Crystal record: MgSnF6 (Fm-3m)

This crystal was modelled from MgHfF6 (Fm-3m; itself a constructed crystal) by replacing Hf by Sn.

VASP relaxed the cell in HSE06, with PBE PAW potentials (F, Mg, Sn_d), a 520 eV cutoff, Gaussian smearing of 0.02 eV, 25% exact exchange screened at 0.2 1/Å, and energies, forces and stresses corrected to twice the k-points along each axis by r2SCAN's change. A copy was also relaxed with r2SCAN (VASP) and the machine-learned potential PET-MAD-S 1.6+D3(BJ).

Computing times, on virtual CPUs of a shared Intel Xeon server
Method | k-points | One run
HSE06 (VASP) | 4×4×4 | 5.6 min on 8 CPUs
r2SCAN (VASP) | 6×6×6 | 2.8 min on 1 CPU
TM (VASP) | 6×6×6 | 3 min on 1 CPU
r2SCAN0 (VASP) | 3×3×3 | 2.1 min on 2 CPUs
HSE06+BSE (VASP) | 5×5×5 | 5.2 min on 16 CPUs
PET-MAD-S 1.6+D3(BJ) | n/a | under 1 s on 1 CPU
One run is the wall time to compute the 8-atom cell from scratch, at fixed geometry with those k-points, plus any analysis of its bands, orbitals and charges, which differs between methods. Semilocal runs correct the energies, forces and stresses of HSE06 (VASP) for a coarse k-mesh, and a single run's time leaves them out. The time of a method with +BSE in its name includes its semilocal bands and screening, but not the run whose gap it borrows.

A machine-learned potential finds that this structure, once disturbed, distorts and gains at least 5 meV per atom.

The crystal is cubic (Fm-3m). Its primitive cell in fractional coordinates:
a, b, c = 5.584, 5.584, 5.584 Å; α, β, γ = 60°, 60°, 60°
F 0.7491 0.2509 0.2509
F 0.2509 0.7491 0.7491
F 0.2509 0.7491 0.2509
F 0.7491 0.2509 0.7491
F 0.2509 0.2509 0.7491
F 0.7491 0.7491 0.2509
Mg 0 0 0
Sn 0.5 0.5 0.5

At 0 K, PBEsol in the program Quantum ESPRESSO finds it unstable, with imaginary vibration at the zone centre (down to 42i cm⁻¹).

Property | HSE06 | r2SCAN | PET-MAD-S 1.6+D3(BJ)
Band gap (eV) | 7.50 | 6.04 | n/a
Formation energy (eV/atom) | −3.046 | −3.171 | −3.179
Volume per atom (Å³) | 15.39 | 15.23 | 15.20
Bulk modulus (GPa) | n/a | n/a | 82
Harmonic-mean electron mass (m_e) | n/a | 0.630 | n/a
Shear modulus (GPa) | n/a | n/a | 41

In HSE06 the gap is direct; the valence edge is mainly F p. SCAN in the program GPAW has no result, as it didn't converge within the allowed steps. Excitons were added by the Bethe-Salpeter equation (HSE06+BSE, in VASP), on PBEsol bands moved rigidly to the gap of HSE06. In tests, such excitons' binding energies lay up to 35% above those of published calculations. The ions are held still. In a polar crystal their screening weakens the real binding, at times severalfold if it is well under 1 eV. The equation's k-mesh and limited bands can put its refractive index 5% off, or 10% near the absorption edge. HSE06's gap is often 1 to 3 eV too narrow in a wide-gap crystal, and about 1 eV in a thin film, which puts the excitons too low by as much, and an index up to 15% too high. In HSE06+BSE, the lowest direct exciton's binding energy is 2.64 eV, the lowest bright exciton's energy is 5.60 eV and the mean refractive index at 589 nm is 1.43. The binding energy counts from the smallest direct gap, and that exciton is dark or weak.